Relaxed crystal structures

AcMgAgP2 (P3m1), relaxed in r2SCAN:
{"group": "P3m1", "cell": {"a": 4.348, "c": 7.166}, "sites": [["Ac", "1a", 0, 0, 0], ["Mg", "1b", "1/3", "2/3", 0.4037], ["Ag", "1c", "2/3", "1/3", 0.6499], ["P", "1b", "1/3", "2/3", 0.7619], ["P", "1c", "2/3", "1/3", 0.2733]]}

SrMg5P4 (P-3m1), relaxed in r2SCAN:
{"group": "P-3m1", "cell": {"a": 4.221, "c": 13.795}, "sites": [["Sr", "1a", 0, 0, 0], ["Mg", "1b", 0, 0, 0.5], ["Mg", "2d", "1/3", "2/3", 0.1974], ["Mg", "2d", "1/3", "2/3", 0.666], ["P", "2d", "1/3", "2/3", 0.3894], ["P", "2d", "1/3", "2/3", 0.8585]]}
